Relaxed crystal structures

Ba2PbB6O12 (R-3c), relaxed in r2SCAN:
{"group": "R-3c", "cell": {"a": 7.225, "c": 37.345}, "sites": [["Ba", "12c", 0, 0, 0.1484], ["Pb", "6a", 0, 0, 0.25], ["B", "36f", 0.0389, 0.2134, 0.4599], ["O", "36f", 0.0067, 0.2639, 0.7961], ["O", "36f", 0.0372, 0.2069, 0.5413]]}

BOF (Pmn21), relaxed in r2SCAN:
{"group": "Pmn2_1", "cell": {"a": 2.483, "b": 5.713, "c": 3.831}, "sites": [["B", "2a", 0, 0.1161, 0], ["O", "2a", 0, 0.932, 0.2939], ["F", "2a", 0, 0.3305, 1.1348]]}

AlB4O6N (P63mc), relaxed in r2SCAN:
{"group": "P6_3mc", "cell": {"a": 5.033, "c": 8.236}, "sites": [["Al", "2b", "1/3", "2/3", 0], ["B", "2a", 0, 0, 0.0707], ["B", "6c", 0.1689, 0.8311, 0.3127], ["N", "2a", 0, 0, 0.3824], ["O", "6c", 0.4914, 0.5086, 0.3667], ["O", "6c", 0.1579, 0.8421, 0.1337]]}

HB4O5F3 (P1), relaxed in r2SCAN:
{"group": "P1", "cell": {"a": 4.63, "b": 6.189, "c": 4.134, "alpha": 91.01, "beta": 89.88, "gamma": 93.88}, "sites": [["B", "1a", 0.9071, 0.8916, 0.4335], ["B", "1a", 0.1057, 0.1059, 0.939], ["B", "1a", 0.4205, 0.1026, 0.4384], ["B", "1a", 0.5896, 0.8959, 0.9321], ["O", "1a", 0.1282, 0.0558, 0.5877], ["O", "1a", 0.8769, 0.9554, 0.0851], ["O", "1a", 0.6177, 0.9488, 0.5851], ["O", "1a", 0.3857, 0.049, 0.0881], ["O", "1a", 0.984, 0.6884, 0.4934], ["F", "1a", 0.0544, 0.3135, 1.0018], ["F", "1a", 0.5193, 0.3097, 0.4938], ["F", "1a", 0.5052, 0.6889, 0.9886], ["H", "1a", 0.8673, 0.5705, 0.3952]]}

B2O3 (Imm2), relaxed in r2SCAN:
{"group": "Imm2", "cell": {"a": 2.493, "b": 7.724, "c": 3.823}, "sites": [["B", "4d", 0, 0.1632, 0], ["O", "4d", 0, 0.2992, 0.2904], ["O", "2a", 0, 0, 0.1431]]}

HB4O5F3 (P21), relaxed in r2SCAN:
{"group": "P2_1", "cell": {"a": 11.809, "b": 4.136, "c": 4.62, "beta": 90.22}, "sites": [["B", "2a", 0.1878, 0.4311, 0.9109], ["B", "2a", 0.3013, 0.9315, 0.0919], ["B", "2a", 0.3009, 0.4335, 0.4073], ["B", "2a", 0.1927, 0.9309, 0.5912], ["O", "2a", 0.2726, 0.5834, 0.1193], ["O", "2a", 0.2187, 0.0819, 0.8787], ["O", "2a", 0.2191, 0.5831, 0.6195], ["O", "2a", 0.2734, 0.0829, 0.3791], ["O", "2a", 0.0785, 0.4914, 0.9967], ["F", "2a", 0.4079, 0.9887, 0.0152], ["F", "2a", 0.408, 0.4902, 0.4831], ["F", "2a", 0.0849, 0.9901, 0.5138], ["H", "2a", 0.0237, 0.3176, 0.9669]]}

HB4O5F3 (Pc), relaxed in r2SCAN:
{"group": "Pc", "cell": {"a": 4.14, "b": 11.89, "c": 4.632, "beta": 89.97}, "sites": [["B", "2a", 0.4311, 0.1901, 0.9109], ["B", "2a", 0.9274, 0.3025, 0.0926], ["B", "2a", 0.4288, 0.3017, 0.4067], ["B", "2a", 0.9295, 0.1955, 0.5958], ["O", "2a", 0.5792, 0.2724, 0.1214], ["O", "2a", 0.0801, 0.2236, 0.8783], ["O", "2a", 0.5796, 0.2204, 0.6199], ["O", "2a", 0.0795, 0.2742, 0.3792], ["O", "2a", 0.4901, 0.0812, 0.9947], ["F", "2a", 0.9778, 0.4095, 0.0212], ["F", "2a", 0.4864, 0.4079, 0.4814], ["F", "2a", 0.9902, 0.0878, 0.5231], ["H", "2a", 0.4555, 0.0246, 0.8468]]}
